Relaxed surfaces of NaFe4N4 (R-3m)

Miller indices refer to the conventional cell with roughly a = 3.2 Å, c = 33.7 Å. A slab's termination, or an adsorbate's site, needn't be the most stable one. Unless it was free, the lattice is the bulk crystal's, which may come from another functional.

A (0001) slab (16 Fe, 16 N and 4 Na atoms), relaxed in r2SCAN:
36
Lattice="5.5134 0 0 0 6.4555 0 0 0 26.1984" pbc="T T F"
Na 0.039 0.202 7.624
Na 2.796 4.649 7.619
N 0.967 4.889 9.163
N 3.722 6.407 9.171
N 0.873 1.584 9.313
N 3.632 3.256 9.299
Fe 1.951 0.028 9.793
Fe 4.593 1.644 9.797
Fe 1.842 3.199 9.791
Fe 4.712 4.809 9.788
N 4.643 1.61 11.822
N 1.915 3.243 11.815
N 4.716 4.848 11.802
N 1.935 6.435 11.808
Fe 0.109 0.021 12.202
Fe 2.821 1.615 12.218
Fe 0.093 3.21 12.207
Fe 2.889 4.834 12.198
Fe 4.727 1.621 14.001
Fe 2.008 3.246 13.992
Fe 4.794 4.841 13.981
Fe 1.994 6.434 13.997
N 0.167 0.021 14.391
N 2.899 1.608 14.396
N 0.187 3.213 14.383
N 2.972 4.846 14.377
Fe 2.904 1.647 16.411
Fe 0.261 3.257 16.407
Fe 3.023 4.811 16.402
Fe 0.151 6.428 16.406
N 3.984 3.2 16.899
N 1.229 4.872 16.886
N 3.893 0.049 17.027
N 1.135 1.566 17.035
Na 4.82 1.807 18.579
Na 2.063 6.254 18.575

A (0001) slab (8 Fe, 8 N and 2 Na atoms), relaxed in r2SCAN with the first 6 atoms held:
18
Lattice="3.2278 0 0 0 5.5134 0 0 0 24.4092" pbc="T T F"
N 0 1.92 11.808
N 1.614 4.677 11.808
Fe 0 0.095 12.211
Fe 1.614 2.852 12.211
Fe 0 2.007 13.987
Fe 1.614 4.764 13.987
Na 0 0.016 7.53
Na 1.614 2.773 7.53
N 1.614 0.921 9.164
N 0 3.678 9.164
Fe 0 1.898 9.832
Fe 1.614 4.654 9.832
N 0 0.192 14.355
N 1.614 2.948 14.355
Fe 0 0.227 16.458
Fe 1.614 2.983 16.458
N 1.614 1.181 16.776
N 0 3.937 16.776

A (01-15) slab (24 Fe, 24 N and 6 Na atoms), relaxed in r2SCAN:
54
Lattice="3.2278 0 0 -1.6139 12.3724 0 0 0 29.0992" pbc="T T F"
N 1.614 5.759 7.8
Fe 0 6.768 7.76
Fe 1.614 3.846 7.857
Na 1.614 0.856 8.189
N 0 2.882 8.165
N 0 8.719 8.248
N 1.614 11.195 8.777
Fe 1.614 8.293 9.044
Fe 0 10.393 9.15
Fe 1.614 5.534 9.736
Fe 0 2.872 10.046
N 0 4.852 10.635
N 1.614 1.959 10.707
N 1.614 7.581 10.762
Na 1.614 12.357 10.871
N 0 10.349 10.974
Fe 0 6.796 11.376
Fe 1.614 9.392 11.571
Fe 0 4.436 12.484
Fe 1.614 1.866 12.561
N 0 0.926 13.206
N 0 6.474 13.244
N 1.614 3.737 13.264
Na 0 11.292 13.324
N 1.614 9.28 13.423
Fe 1.614 5.746 13.976
Fe 0 8.316 14.032
Fe 0 0.805 15.066
Fe 1.614 3.375 15.121
N 0 12.213 15.674
N 1.614 5.384 15.833
Na 1.614 10.201 15.773
N 0 2.647 15.853
N 0 8.195 15.892
Fe 1.614 7.255 16.537
Fe 0 4.685 16.614
Fe 0 12.1 17.526
Fe 0 2.326 17.722
N 1.614 11.144 18.122
Na 0 9.136 18.227
N 1.614 1.539 18.334
N 1.614 7.162 18.39
N 0 4.269 18.463
Fe 0 6.249 19.051
Fe 1.614 3.587 19.362
Fe 1.614 11.1 19.946
Fe 1.614 0.827 20.052
N 0 10.299 20.321
N 0 0.403 20.848
N 0 6.24 20.932
Na 1.614 8.265 20.91
Fe 1.614 5.275 21.24
Fe 0 2.354 21.336
N 1.614 3.362 21.298
